Relaxed crystal structures

La4CuO7 (C2/m), relaxed in HSE06:
{"group": "C2/m", "cell": {"a": 13.335, "b": 4.034, "c": 9.25, "beta": 133.18}, "sites": [["La", "4i", 0.2545, 0, 0.847], ["La", "4i", 0.4173, 0, 0.6161], ["Cu", "2a", 0, 0, 0], ["O", "2b", 0, 0.5, 0], ["O", "4i", 0.0845, 0, 0.8954], ["O", "4i", 0.2047, 0, 0.5562], ["O", "4i", 0.3671, 0, 0.301]]}

La2CuFeO6 (P21/c), relaxed in HSE06:
{"group": "P2_1/n", "cell": {"a": 5.504, "b": 5.507, "c": 7.768, "beta": 90.03}, "sites": [["La", "4e", 0.9935, 0.0297, 0.2503], ["Fe", "2c", 0.5, 0, 0.5], ["Cu", "2b", 0.5, 0, 0], ["O", "4e", 0.0706, 0.488, 0.2496], ["O", "4e", 0.722, 0.2795, 0.0378], ["O", "4e", 0.7209, 0.2789, 0.4619]]}

La4Tc3O12 (R-3), relaxed in HSE06:
{"group": "R-3", "cell": {"a": 5.645, "c": 26.104}, "sites": [["La", "6c", 0, 0, 0.2841], ["La", "6c", 0, 0, 0.1359], ["Tc", "3a", 0, 0, 0], ["Tc", "6c", 0, 0, 0.4205], ["O", "18f", 0.2367, 0.3322, 0.0416], ["O", "18f", 0.4287, 0.0109, 0.122]]}

CaTcO3 (Pnma), relaxed in HSE06:
{"group": "Pnma", "cell": {"a": 5.538, "b": 7.71, "c": 5.396}, "sites": [["Ca", "4c", 0.0508, 0.25, 0.9879], ["Tc", "4b", 0, 0, 0.5], ["O", "4c", 0.4732, 0.25, 0.0897], ["O", "8d", 0.2945, 0.0465, 0.7026]]}

La2FeMoO6 (P21/c), relaxed in HSE06:
{"group": "P2_1/n", "cell": {"a": 5.576, "b": 5.711, "c": 7.942, "beta": 89.89}, "sites": [["La", "4e", 0.9893, 0.0475, 0.2497], ["Fe", "2c", 0.5, 0, 0.5], ["Mo", "2b", 0.5, 0, 0], ["O", "4e", 0.0893, 0.4727, 0.2459], ["O", "4e", 0.7083, 0.2971, 0.0467], ["O", "4e", 0.7014, 0.29, 0.4518]]}

LiLa4MoTc2O12 (P-1), relaxed in HSE06:
{"group": "P-1", "cell": {"a": 5.552, "b": 5.721, "c": 7.959, "alpha": 90.55, "beta": 90.16, "gamma": 90.36}, "sites": [["La", "2i", 0.988, 0.0605, 0.2648], ["La", "2i", 0.5117, 0.5447, 0.2631], ["Tc", "1f", 0.5, 0, 0.5], ["Tc", "1c", 0, 0.5, 0], ["Mo", "1d", 0.5, 0, 0], ["Li", "1g", 0, 0.5, 0.5], ["O", "2i", 0.0946, 0.4714, 0.2403], ["O", "2i", 0.417, 0.9776, 0.254], ["O", "2i", 0.7144, 0.2927, 0.0502], ["O", "2i", 0.792, 0.8082, 0.4586], ["O", "2i", 0.6923, 0.2896, 0.4563], ["O", "2i", 0.7953, 0.7841, 0.0527]]}

LiLa4MoRe2O12 (P-1), relaxed in HSE06:
{"group": "P-1", "cell": {"a": 5.555, "b": 5.755, "c": 7.978, "alpha": 90.68, "beta": 90.22, "gamma": 90.41}, "sites": [["La", "2i", 0.9875, 0.0627, 0.265], ["La", "2i", 0.5126, 0.5467, 0.2631], ["Re", "1f", 0.5, 0, 0.5], ["Re", "1c", 0, 0.5, 0], ["Mo", "1d", 0.5, 0, 0], ["Li", "1g", 0, 0.5, 0.5], ["O", "2i", 0.0966, 0.4696, 0.2414], ["O", "2i", 0.416, 0.9762, 0.2537], ["O", "2i", 0.7132, 0.2932, 0.0508], ["O", "2i", 0.795, 0.8089, 0.4577], ["O", "2i", 0.6907, 0.2915, 0.4552], ["O", "2i", 0.7963, 0.7846, 0.0529]]}

LiSrLa5Mo2Tc3O18 (P1), relaxed in HSE06:
{"group": "P1", "cell": {"a": 5.618, "b": 5.653, "c": 12.595, "alpha": 76.84, "beta": 77.15, "gamma": 90.14}, "sites": [["Li", "1a", -0.0009, 0.5004, -0.0004], ["Tc", "1a", 0.4998, -0.0006, -0.0001], ["Tc", "1a", 0.1691, 0.674, 0.6673], ["Tc", "1a", 0.8287, 0.3254, 0.3314], ["Mo", "1a", 0.6676, 0.1719, 0.6668], ["Mo", "1a", 0.3301, 0.8241, 0.3335], ["La", "1a", 0.0692, 0.1362, 0.843], ["La", "1a", 0.931, 0.8659, 0.1557], ["La", "1a", 0.587, 0.6215, 0.8413], ["La", "1a", 0.4108, 0.3783, 0.1584], ["La", "1a", 0.2573, 0.2394, 0.5011], ["Sr", "1a", 0.7428, 0.7458, 0.4989], ["O", "1a", 0.1773, 0.5668, 0.8268], ["O", "1a", 0.8214, 0.4314, 0.1725], ["O", "1a", 0.5002, 0.0669, 0.8366], ["O", "1a", 0.4995, 0.9302, 0.1633], ["O", "1a", 0.8043, 0.8209, 0.9726], ["O", "1a", 0.1951, 0.1786, 0.0269], ["O", "1a", 0.7062, 0.3053, 0.9721], ["O", "1a", 0.2914, 0.6945, 0.0279], ["O", "1a", 0.8725, 0.4428, 0.7006], ["O", "1a", 0.1197, 0.5598, 0.2996], ["O", "1a", 0.453, 0.9077, 0.6387], ["O", "1a", 0.5425, 0.092, 0.3613], ["O", "1a", 0.9444, 0.9397, 0.6982], ["O", "1a", 0.066, 0.0707, 0.2978], ["O", "1a", 0.3899, 0.4042, 0.638], ["O", "1a", 0.5856, 0.5711, 0.364], ["O", "1a", 0.1752, 0.7581, 0.5022], ["O", "1a", 0.8378, 0.2477, 0.4973]]}

LiBaLa5Mo2Tc3O18 (P1), relaxed in HSE06:
{"group": "P1", "cell": {"a": 5.64, "b": 5.685, "c": 12.604, "alpha": 77, "beta": 77.07, "gamma": 90.06}, "sites": [["Li", "1a", -0.0003, 0.4974, -0.0001], ["Tc", "1a", 0.5007, 0.0001, 0], ["Tc", "1a", 0.1681, 0.6709, 0.6699], ["Tc", "1a", 0.8282, 0.3265, 0.3289], ["Mo", "1a", 0.6657, 0.1694, 0.6685], ["Mo", "1a", 0.331, 0.8253, 0.3317], ["La", "1a", 0.0712, 0.1351, 0.8417], ["La", "1a", 0.9327, 0.868, 0.1533], ["La", "1a", 0.5849, 0.6203, 0.8432], ["La", "1a", 0.4129, 0.3802, 0.1597], ["La", "1a", 0.2574, 0.2304, 0.5012], ["Ba", "1a", 0.7463, 0.7416, 0.4985], ["O", "1a", 0.1741, 0.5612, 0.829], ["O", "1a", 0.8251, 0.4329, 0.1703], ["O", "1a", 0.5009, 0.066, 0.8374], ["O", "1a", 0.4998, 0.9307, 0.1628], ["O", "1a", 0.8061, 0.8237, 0.9725], ["O", "1a", 0.1954, 0.1765, 0.0265], ["O", "1a", 0.7033, 0.3056, 0.973], ["O", "1a", 0.2956, 0.6944, 0.0277], ["O", "1a", 0.8739, 0.4391, 0.7009], ["O", "1a", 0.108, 0.5709, 0.299], ["O", "1a", 0.4421, 0.9081, 0.6474], ["O", "1a", 0.5476, 0.0917, 0.3557], ["O", "1a", 0.9392, 0.934, 0.6991], ["O", "1a", 0.0759, 0.0814, 0.2964], ["O", "1a", 0.382, 0.3955, 0.6417], ["O", "1a", 0.5698, 0.5571, 0.3595], ["O", "1a", 0.1965, 0.7664, 0.5027], ["O", "1a", 0.8373, 0.2456, 0.497]]}

KLiLa5MoTc4O18 (P1), relaxed in HSE06:
{"group": "P1", "cell": {"a": 5.612, "b": 5.622, "c": 12.503, "alpha": 77.14, "beta": 77.2, "gamma": 90.08}, "sites": [["Li", "1a", 0.0023, 0.5002, -0.0006], ["Tc", "1a", 0.5, 0.0002, -0.0001], ["Tc", "1a", 0.171, 0.6699, 0.6669], ["Tc", "1a", 0.8295, 0.326, 0.3322], ["Mo", "1a", 0.667, 0.1695, 0.665], ["Tc", "1a", 0.3316, 0.8244, 0.3348], ["La", "1a", 0.0728, 0.1316, 0.8401], ["La", "1a", 0.9325, 0.8758, 0.1546], ["La", "1a", 0.5876, 0.6183, 0.8382], ["La", "1a", 0.421, 0.39, 0.1583], ["La", "1a", 0.2535, 0.2244, 0.5037], ["K", "1a", 0.7439, 0.7369, 0.4989], ["O", "1a", 0.1714, 0.5658, 0.8274], ["O", "1a", 0.8356, 0.429, 0.1715], ["O", "1a", 0.507, 0.0688, 0.837], ["O", "1a", 0.4932, 0.922, 0.1675], ["O", "1a", 0.8046, 0.8204, 0.9755], ["O", "1a", 0.1963, 0.1804, 0.0262], ["O", "1a", 0.7031, 0.3064, 0.976], ["O", "1a", 0.2919, 0.6963, 0.0266], ["O", "1a", 0.8754, 0.4356, 0.7013], ["O", "1a", 0.1078, 0.5827, 0.3007], ["O", "1a", 0.443, 0.9049, 0.6466], ["O", "1a", 0.5522, 0.0838, 0.3529], ["O", "1a", 0.9452, 0.9387, 0.6951], ["O", "1a", 0.0933, 0.0877, 0.2985], ["O", "1a", 0.3756, 0.3874, 0.6441], ["O", "1a", 0.5597, 0.5575, 0.356], ["O", "1a", 0.1965, 0.7627, 0.4963], ["O", "1a", 0.8307, 0.2474, 0.496]]}

KLiLa5MoTc4O18 (Pc), relaxed in HSE06:
{"group": "Pn", "cell": {"a": 16.702, "b": 5.68, "c": 7.918, "beta": 89.88}, "sites": [["Li", "2a", 0.1713, 0.757, 0.0061], ["Mo", "2a", 0.5021, 0.7492, 0.0009], ["Tc", "2a", 0.8322, 0.7521, -0.0031], ["Tc", "2a", -0.003, 0.2456, -0.0032], ["Tc", "2a", 0.3352, 0.2482, -0.0001], ["Tc", "2a", 0.6693, 0.2497, 0.0012], ["K", "2a", 0.3283, 0.7797, 0.2427], ["La", "2a", 0.6645, 0.7937, 0.2657], ["La", "2a", 1.0037, 0.788, 0.2439], ["La", "2a", 0.1741, 0.3047, 0.2294], ["La", "2a", 0.5079, 0.2933, 0.2572], ["La", "2a", 0.8287, 0.2853, 0.2668], ["O", "2a", 0.2379, 0.0589, 0.0248], ["O", "2a", 0.0905, 0.4508, 0.9633], ["O", "2a", 0.2631, 0.5156, 0.0162], ["O", "2a", 0.0636, 0.9645, 0.963], ["O", "2a", 0.5731, 0.0464, 0.0395], ["O", "2a", 0.432, 0.4571, 0.9557], ["O", "2a", 0.5991, 0.5262, 0.0516], ["O", "2a", 0.4081, 0.9709, 0.9476], ["O", "2a", 0.9018, 0.0295, 0.0496], ["O", "2a", 0.7612, 0.4726, 0.9761], ["O", "2a", 0.9286, 0.5445, 0.0412], ["O", "2a", 0.7336, 0.9482, 0.9642], ["O", "2a", 0.1417, 0.7182, 0.2583], ["O", "2a", 0.4821, 0.7347, 0.2537], ["O", "2a", 0.8096, 0.7383, 0.2473], ["O", "2a", 0.028, 0.2314, 0.2442], ["O", "2a", 0.3593, 0.2479, 0.25], ["O", "2a", 0.6914, 0.2167, 0.2457]]}

KLiLa5MoTc4O18 (P21), relaxed in HSE06:
{"group": "P2_1", "cell": {"a": 5.683, "b": 7.939, "c": 16.719, "beta": 89.66}, "sites": [["Li", "2a", 0.0038, 0.0015, 0.1683], ["Tc", "2a", 0.0021, 0.0011, 0.5023], ["Tc", "2a", -0.0024, -0.0015, 0.8337], ["Tc", "2a", 0.4947, -0.0003, -0.0015], ["Tc", "2a", 0.5113, 0.003, 0.335], ["Mo", "2a", 0.4949, -0.0031, 0.6669], ["La", "2a", 0.0368, 0.2411, 0.3358], ["La", "2a", 0.03, 0.256, 0.6627], ["La", "2a", 0.041, 0.254, 0.9965], ["La", "2a", 0.5558, 0.2336, 0.1752], ["K", "2a", 0.5204, 0.2498, 0.5022], ["La", "2a", 0.553, 0.265, 0.8324], ["O", "2a", 0.3073, 0.0281, 0.2385], ["O", "2a", 0.691, 0.9556, 0.0909], ["O", "2a", 0.7871, 0.0436, 0.2639], ["O", "2a", 0.2162, 0.9565, 0.0626], ["O", "2a", 0.2559, 0.0272, 0.5794], ["O", "2a", 0.7449, 0.9741, 0.4221], ["O", "2a", 0.7968, 0.0284, 0.5996], ["O", "2a", 0.2092, 0.9717, 0.4017], ["O", "2a", 0.2878, 0.052, 0.902], ["O", "2a", 0.7146, 0.9548, 0.7676], ["O", "2a", 0.789, 0.046, 0.9308], ["O", "2a", 0.2056, 0.9496, 0.7418], ["O", "2a", 0.9725, 0.2582, 0.134], ["O", "2a", 1.0019, 0.2501, 0.4797], ["O", "2a", 0.9718, 0.2399, 0.8046], ["O", "2a", 0.4807, 0.25, 0.0291], ["O", "2a", 0.4791, 0.2453, 0.347], ["O", "2a", 0.4675, 0.2542, 0.6909]]}
